Relaxed crystal structures

TlPb2Ta3O10 (P4/mmm), relaxed in HSE06:
{"group": "P4/mmm", "cell": {"a": 3.935, "c": 15.398}, "sites": [["Tl", "1a", 0, 0, 0], ["Pb", "2g", 0, 0, 0.3534], ["Ta", "1d", 0.5, 0.5, 0.5], ["Ta", "2h", 0.5, 0.5, 0.215], ["O", "2e", 0, 0.5, 0.5], ["O", "2h", 0.5, 0.5, 0.1003], ["O", "2h", 0.5, 0.5, 0.3716], ["O", "4i", 0, 0.5, 0.2398]]}

CsBa2Ta3O10 (P4/mmm), relaxed in HSE06:
{"group": "P4/mmm", "cell": {"a": 3.957, "c": 15.995}, "sites": [["Cs", "1a", 0, 0, 0], ["Ba", "2g", 0, 0, 0.3574], ["Ta", "1d", 0.5, 0.5, 0.5], ["Ta", "2h", 0.5, 0.5, 0.2128], ["O", "2e", 0, 0.5, 0.5], ["O", "2h", 0.5, 0.5, 0.103], ["O", "2h", 0.5, 0.5, 0.3772], ["O", "4i", 0, 0.5, 0.2377]]}

RbCa2Sb3O10 (P4/mmm), relaxed in HSE06:
{"group": "P4/mmm", "cell": {"a": 3.872, "c": 15.14}, "sites": [["Rb", "1a", 0, 0, 0], ["Ca", "2g", 0, 0, 0.3548], ["Sb", "1d", 0.5, 0.5, 0.5], ["Sb", "2h", 0.5, 0.5, 0.2226], ["O", "2e", 0, 0.5, 0.5], ["O", "2h", 0.5, 0.5, 0.102], ["O", "2h", 0.5, 0.5, 0.3728], ["O", "4i", 0, 0.5, 0.2572]]}

BaLa2Sn3O10 (P4/mmm), relaxed in HSE06:
{"group": "P4/mmm", "cell": {"a": 3.942, "c": 15.238}, "sites": [["Ba", "1a", 0, 0, 0], ["La", "2g", 0, 0, 0.3536], ["Sn", "1d", 0.5, 0.5, 0.5], ["Sn", "2h", 0.5, 0.5, 0.2131], ["O", "2e", 0, 0.5, 0.5], ["O", "2h", 0.5, 0.5, 0.0859], ["O", "2h", 0.5, 0.5, 0.3668], ["O", "4i", 0, 0.5, 0.2493]]}

RaAc2Sn3O10 (P4/mmm), relaxed in HSE06:
{"group": "P4/mmm", "cell": {"a": 3.978, "c": 15.48}, "sites": [["Ra", "1a", 0, 0, 0], ["Ac", "2g", 0, 0, 0.3546], ["Sn", "1d", 0.5, 0.5, 0.5], ["Sn", "2h", 0.5, 0.5, 0.2107], ["O", "2e", 0, 0.5, 0.5], ["O", "2h", 0.5, 0.5, 0.0858], ["O", "2h", 0.5, 0.5, 0.3681], ["O", "4i", 0, 0.5, 0.246]]}

RbAc2GaSb2O10 (P4/mmm), relaxed in HSE06:
{"group": "P4/mmm", "cell": {"a": 3.934, "c": 15.122}, "sites": [["Rb", "1a", 0, 0, 0], ["Ac", "2g", 0, 0, 0.3712], ["Ga", "1d", 0.5, 0.5, 0.5], ["Sb", "2h", 0.5, 0.5, 0.222], ["O", "2e", 0, 0.5, 0.5], ["O", "2h", 0.5, 0.5, 0.1013], ["O", "2h", 0.5, 0.5, 0.3661], ["O", "4i", 0, 0.5, 0.2533]]}

RaAc2Sn2GeO10 (P4/mmm), relaxed in HSE06:
{"group": "P4/mmm", "cell": {"a": 3.859, "c": 15.679}, "sites": [["Ra", "1a", 0, 0, 0], ["Ac", "2g", 0, 0, 0.3659], ["Ge", "1d", 0.5, 0.5, 0.5], ["Sn", "2h", 0.5, 0.5, 0.2094], ["O", "2e", 0, 0.5, 0.5], ["O", "2h", 0.5, 0.5, 0.0857], ["O", "2h", 0.5, 0.5, 0.3833], ["O", "4i", 0, 0.5, 0.2506]]}
